Relaxed structures: R-3m TlSbTe2(10-14) on Pm-3m BaSnO3(100)

2 cells of TlSbTe2(10-14) on 5 of BaSnO3(100), with [20-2-1] along [012]; the film is strained by +3.6% and −0.9% in the plane and +0.1% along its normal. The learned potential PET-MAD placed the film on the substrate, for up to three pairs of terminations. DFT then relaxed up to 6 Å on each side of the interface, with the rest of the substrate held and the rest of the film rigid, and the same atoms of each slab alone.

The interface (25 Ba, 75 O, 14 Sb, 25 Sn, 28 Te and 14 Tl atoms), relaxed in r2SCAN+rVV10:
181
Lattice="4.1233 8.2465 0 -8.2465 4.1233 0 0 0 56" pbc="T T F"
O -2.065 2.06 7.603
O -6.188 6.183 7.603
O -2.065 6.183 7.603
O 2.059 6.183 7.603
O -2.065 10.307 7.603
Ba -8.245 4.122 7.727
Ba -4.122 4.122 7.727
Ba 0.001 4.122 7.727
Ba -4.122 8.245 7.727
Ba 0.001 8.245 7.727
Sn -2.063 2.059 9.642
Sn -6.186 6.183 9.642
Sn -2.063 6.183 9.642
Sn 2.061 6.183 9.642
Sn -2.063 10.306 9.642
O 0 2.06 9.663
O -6.184 4.122 9.663
O -2.061 4.122 9.663
O -4.123 6.183 9.663
O 0 6.183 9.663
O -6.184 8.245 9.663
O -2.061 8.245 9.663
O 2.062 8.245 9.663
O -4.123 10.307 9.663
O 0 10.307 9.663
O -2.063 2.062 11.712
Ba -4.126 4.12 11.741
Ba -0.003 4.12 11.741
O -6.186 6.185 11.712
O -2.063 6.185 11.712
O 2.061 6.185 11.712
Ba -4.126 8.244 11.741
Ba -0.002 8.244 11.741
Ba 4.121 8.244 11.741
O -2.063 10.309 11.712
O -4.123 2.062 13.775
Sn -2.062 2.062 13.775
O 0 2.062 13.775
O -6.185 4.123 13.775
O -2.062 4.123 13.775
O 2.062 4.123 13.775
Sn -6.185 6.185 13.775
O -4.123 6.185 13.775
Sn -2.062 6.185 13.775
O 0 6.185 13.775
Sn 2.062 6.185 13.775
O -2.062 8.247 13.775
O 2.062 8.246 13.775
O -4.123 10.308 13.775
Sn -2.062 10.308 13.775
Ba 0 0 15.837
O -2.062 2.062 15.837
Ba -4.123 4.123 15.837
Ba 0 4.123 15.837
O -6.185 6.185 15.837
O -2.062 6.185 15.837
O 2.062 6.185 15.837
Ba -4.123 8.246 15.837
Ba 0 8.246 15.837
O -2.062 10.308 15.837
O -4.123 2.062 17.899
Sn -2.062 2.062 17.899
O 0 2.062 17.899
O -6.185 4.123 17.899
O -2.062 4.123 17.899
O 2.062 4.123 17.899
Sn -6.185 6.185 17.899
O -4.123 6.185 17.899
Sn -2.062 6.185 17.899
O 0 6.185 17.899
Sn 2.062 6.185 17.899
O -2.062 8.247 17.899
O 2.062 8.246 17.899
O -4.123 10.308 17.899
Sn -2.062 10.308 17.899
Ba 0 0 19.96
O -2.062 2.062 19.96
Ba -4.123 4.123 19.96
Ba 0 4.123 19.96
O -6.185 6.185 19.96
O -2.062 6.185 19.96
O 2.062 6.185 19.96
Ba -4.123 8.246 19.96
Ba 0 8.246 19.96
O -2.062 10.308 19.96
Sn -2.063 2.072 22.025
O -0.012 2.062 22.032
O -6.179 4.12 21.964
O -2.064 4.124 21.993
O 2.042 4.125 22.033
Sn -6.189 6.178 22.005
O -4.118 6.196 22.009
Sn -2.062 6.181 22.027
O 0.002 6.198 22.027
Sn 2.063 6.188 22.03
O 2.073 8.256 22.048
O -4.126 10.298 22.011
Sn -2.058 10.311 22
O 0.008 10.301 22.008
O -2.053 8.242 22.055
O -6.167 6.106 24.024
O -2.054 10.404 24.032
O -2.113 2.163 24.134
Ba -4.135 4.136 24.076
Ba 0.015 4.138 24.093
O -2.058 6.051 24.111
O 2.074 6.214 24.114
Ba 0.03 8.237 24.098
Ba 4.109 8.232 24.105
Ba -4.139 8.255 24.08
O 0.016 2.069 25.923
O -6.174 8.196 25.903
O -2.013 8.337 25.896
O -4.125 6.144 25.971
Sn -2.046 10.351 26.038
O -6.193 4.124 26.093
Sn -6.187 6.168 26.054
O -0.07 6.24 26.111
Sn -2.106 6.305 26.148
Sn -2.002 2.009 26.167
Sn 2.041 6.105 26.187
O 1.988 8.203 26.187
O -4.099 10.323 26.201
O 0.03 10.27 26.204
O -2.01 4.118 26.7
Tl 0.232 8.395 28.226
Sb -1.776 4.265 28.838
Tl -3.744 10.78 28.906
Te 1.605 5.38 29.006
Te -2.807 7.378 28.965
Te -0.862 1.551 29.074
Sb -5.546 6.662 29.055
Te -4.611 3.653 29.164
Te -5.838 6.652 31.879
Sb -4.716 3.708 32.12
Te -1.691 4.568 32.085
Sb -0.849 1.756 32.174
Tl 1.485 5.848 32.206
Tl -2.695 7.888 32.237
Te 0.483 9.082 32.273
Te -3.561 11.117 32.305
Te -0.58 1.765 35.254
Te -4.703 3.827 35.254
Tl -1.526 5.042 35.374
Tl -5.649 7.104 35.374
Sb 0.537 9.162 35.375
Sb -3.586 11.223 35.375
Te 1.657 6.247 35.496
Te -2.467 8.309 35.496
Te 0.539 9.156 38.468
Te -3.585 11.218 38.468
Tl -0.407 2.125 38.589
Tl -4.531 4.187 38.589
Sb 1.655 6.245 38.589
Sb -2.468 8.306 38.589
Te -1.348 5.392 38.71
Te -5.471 7.454 38.71
Te 1.657 6.239 41.683
Te -2.466 8.301 41.683
Sb -1.349 5.389 41.803
Sb -5.473 7.451 41.803
Tl 0.711 9.516 41.803
Tl -3.412 11.578 41.803
Te -0.23 2.475 41.924
Te -4.353 4.537 41.924
Te -1.251 5.594 44.953
Tl 1.922 6.788 45.023
Te -5.374 7.655 44.953
Tl -2.202 8.849 45.023
Sb -0.1 2.753 45.147
Sb -4.223 4.814 45.147
Te -3.142 1.817 45.182
Te -7.265 3.879 45.182
Sb -3.224 1.706 48.019
Sb -7.347 3.768 48.019
Te -0.125 2.705 48.063
Te -4.248 4.767 48.063
Tl -1.106 5.912 48.328
Te 2.107 7.18 48.287
Tl -5.229 7.974 48.328
Te -2.016 9.242 48.287

The strained slab of R-3m TlSbTe2(10-14) alone (14 Sb, 28 Te and 14 Tl atoms), relaxed in r2SCAN+rVV10:
56
Lattice="4.1233 8.2465 0 -8.2465 4.1233 0 0 0 33.6" pbc="T T F"
Te 1.292 5.53 7.117
Te -2.834 7.598 7.112
Tl 0.385 8.694 7.179
Tl -3.73 10.75 7.172
Te -0.637 1.705 7.334
Te -4.755 3.772 7.331
Sb -1.411 4.56 7.396
Sb -5.536 6.646 7.397
Te -1.717 4.603 10.234
Te -5.838 6.663 10.236
Sb -0.608 1.624 10.273
Sb -4.729 3.691 10.262
Tl 1.475 5.824 10.328
Tl -2.647 7.887 10.324
Te 0.516 9.099 10.463
Te -3.612 11.162 10.461
Te -0.486 1.884 13.467
Te -4.609 3.946 13.467
Tl -1.432 5.161 13.587
Tl -5.555 7.223 13.587
Sb 0.631 9.281 13.588
Sb -3.492 11.342 13.588
Te 1.75 6.366 13.709
Te -2.373 8.428 13.709
Te 0.633 9.275 16.681
Te -3.491 11.337 16.681
Tl -0.313 2.244 16.801
Tl -4.437 4.306 16.801
Sb 1.749 6.364 16.802
Sb -2.374 8.425 16.802
Te -1.254 5.511 16.923
Te -5.378 7.573 16.923
Te 1.751 6.359 19.895
Te -2.372 8.42 19.895
Sb -1.255 5.508 20.016
Sb -5.379 7.57 20.016
Tl 0.805 9.636 20.015
Tl -3.318 11.697 20.015
Te -0.136 2.594 20.137
Te -4.259 4.656 20.137
Te -1.157 5.713 23.166
Tl 2.016 6.907 23.236
Te -5.281 7.774 23.166
Tl -2.108 8.968 23.236
Te -3.048 1.936 23.394
Sb -0.006 2.872 23.36
Te -7.172 3.998 23.394
Sb -4.129 4.934 23.36
Sb -3.13 1.825 26.232
Sb -7.253 3.887 26.232
Te -0.031 2.824 26.276
Te -4.155 4.886 26.276
Tl -1.012 6.031 26.541
Te 2.201 7.299 26.5
Tl -5.135 8.093 26.541
Te -1.922 9.361 26.5

The interface (25 Ba, 75 O, 14 Sb, 25 Sn, 28 Te and 14 Tl atoms), relaxed in r2SCAN+rVV10:
181
Lattice="4.1233 8.2465 0 -8.2465 4.1233 0 0 0 56" pbc="T T F"
Sn -2.063 2.06 7.496
O -0.001 2.059 7.478
O -6.182 4.122 7.478
O -2.059 4.122 7.478
Sn -6.187 6.184 7.496
O -4.124 6.182 7.478
Sn -2.063 6.184 7.496
O -0.001 6.182 7.478
Sn 2.06 6.184 7.496
O -6.182 8.245 7.478
O -2.059 8.245 7.478
O 2.064 8.245 7.478
O -4.124 10.306 7.478
Sn -2.063 10.307 7.496
O -0.001 10.306 7.478
O -2.062 2.061 9.522
Ba -4.125 4.12 9.469
Ba -0.002 4.12 9.469
O -6.185 6.184 9.522
O -2.062 6.184 9.522
O 2.062 6.184 9.522
Ba -4.125 8.243 9.469
Ba -0.002 8.243 9.469
Ba 4.122 8.243 9.469
O -2.062 10.307 9.522
O -4.123 2.061 11.578
Sn -2.061 2.06 11.584
O 0.001 2.061 11.578
O -6.183 4.122 11.579
O -2.059 4.122 11.579
Sn -6.184 6.183 11.584
O -4.123 6.184 11.578
Sn -2.061 6.183 11.584
O 0.001 6.184 11.578
Sn 2.062 6.183 11.584
O -6.183 8.245 11.579
O -2.059 8.245 11.579
O 2.064 8.245 11.579
O -4.122 10.308 11.578
Sn -2.061 10.306 11.584
Ba 0 0 13.639
O -2.062 2.062 13.639
Ba -4.123 4.123 13.639
Ba 0 4.123 13.639
O -6.185 6.185 13.639
O -2.062 6.185 13.639
O 2.062 6.185 13.639
Ba -4.123 8.246 13.639
Ba 0 8.246 13.639
O -2.062 10.308 13.639
O -4.123 2.062 15.701
Sn -2.062 2.062 15.701
O 0 2.062 15.701
O -6.185 4.123 15.701
O -2.062 4.123 15.701
O 2.062 4.123 15.701
Sn -6.185 6.185 15.701
O -4.123 6.185 15.701
Sn -2.062 6.185 15.701
O 0 6.185 15.701
Sn 2.062 6.185 15.701
O -2.062 8.247 15.701
O 2.062 8.246 15.701
O -4.123 10.308 15.701
Sn -2.062 10.308 15.701
Ba 0 0 17.762
O -2.062 2.062 17.762
Ba -4.123 4.123 17.762
Ba 0 4.123 17.762
O -6.185 6.185 17.762
O -2.062 6.185 17.762
O 2.062 6.185 17.762
Ba -4.123 8.246 17.762
Ba 0 8.246 17.762
O -2.062 10.308 17.762
O -4.123 2.062 19.824
Sn -2.062 2.062 19.824
O 0 2.062 19.824
O -6.185 4.123 19.824
O -2.062 4.123 19.824
O 2.062 4.123 19.824
Sn -6.185 6.185 19.824
O -4.123 6.185 19.824
Sn -2.062 6.185 19.824
O 0 6.185 19.824
Sn 2.062 6.185 19.824
O -2.062 8.247 19.824
O 2.062 8.246 19.824
O -4.123 10.308 19.824
Sn -2.062 10.308 19.824
O -2.014 2.061 21.883
Ba -4.113 4.113 21.868
Ba -0.01 4.135 21.867
O 2.063 6.144 21.887
O -6.189 6.18 21.881
O -2.1 6.178 21.882
Ba 0.002 8.245 21.883
Ba 4.112 8.236 21.869
Ba -4.113 8.26 21.862
O -2.065 10.361 21.884
O -4.129 2.08 23.873
O -2.057 4.122 23.879
Sn -6.189 6.189 23.922
Sn -2.071 6.181 23.948
O 0.012 6.178 23.908
O -2.066 8.236 23.865
O 2.068 8.254 23.894
O -4.116 10.323 23.883
Sn -2.064 2.061 23.952
O 0.041 2.057 24.046
O -4.173 6.175 24.03
Sn 2.069 6.185 23.961
O -6.186 8.21 24.033
Sn -2.052 10.311 23.954
O -6.194 4.171 24.077
Ba -0.094 4.208 25.922
Ba 0.005 8.205 25.941
Ba -4.026 8.304 25.882
O -2.115 2.085 25.957
Ba -4.09 4.032 25.967
O -2.036 6.164 25.951
O 2.117 6.248 25.977
Ba 4.053 8.205 25.95
O -2.052 10.238 25.958
O -6.195 6.234 26.433
Sb -6.419 6.434 28.432
Te 0.144 5.722 29.141
Te -1.717 1.683 29.23
Te -5.934 3.734 29.174
Te -3.849 7.504 29.228
Tl -4.958 10.677 29.221
Sb -2.467 4.674 29.379
Tl -0.725 8.874 29.441
Sb -1.543 1.64 32.172
Te 1.248 2.531 32.161
Te -2.803 4.56 32.19
Sb -5.961 3.797 32.36
Tl 0.337 5.813 32.394
Te -4.709 11.113 32.412
Tl -3.796 7.818 32.454
Te -0.699 9.086 32.528
Te -1.741 1.758 35.443
Te -5.864 3.819 35.443
Tl 1.436 2.973 35.563
Tl -2.687 5.035 35.563
Sb 3.499 7.092 35.564
Sb -0.624 9.154 35.564
Te 0.495 6.24 35.685
Te -3.628 8.301 35.685
Te 3.501 7.087 38.657
Te -0.622 9.149 38.657
Tl -1.568 2.118 38.777
Tl -5.692 4.179 38.777
Sb 0.494 6.237 38.778
Sb -3.629 8.299 38.778
Te 1.614 3.323 38.899
Te -2.509 5.385 38.899
Te 0.496 6.232 41.871
Te -3.627 8.293 41.871
Sb 1.613 3.32 41.992
Sb -2.51 5.382 41.992
Tl 3.673 7.447 41.991
Tl -0.45 9.509 41.991
Te -1.391 2.468 42.113
Te -5.514 4.529 42.113
Te 1.711 3.525 45.142
Te -2.412 5.586 45.142
Tl 0.761 6.78 45.212
Tl -3.363 8.842 45.212
Sb -1.261 2.745 45.336
Sb -5.384 4.807 45.336
Te 3.943 7.994 45.37
Te -0.18 10.056 45.37
Sb 3.861 7.884 48.208
Sb -0.262 9.945 48.208
Te -1.286 2.698 48.252
Te -5.41 4.759 48.252
Tl 1.856 3.843 48.517
Tl -2.267 5.905 48.517
Te 0.946 7.172 48.475
Te -3.177 9.234 48.475
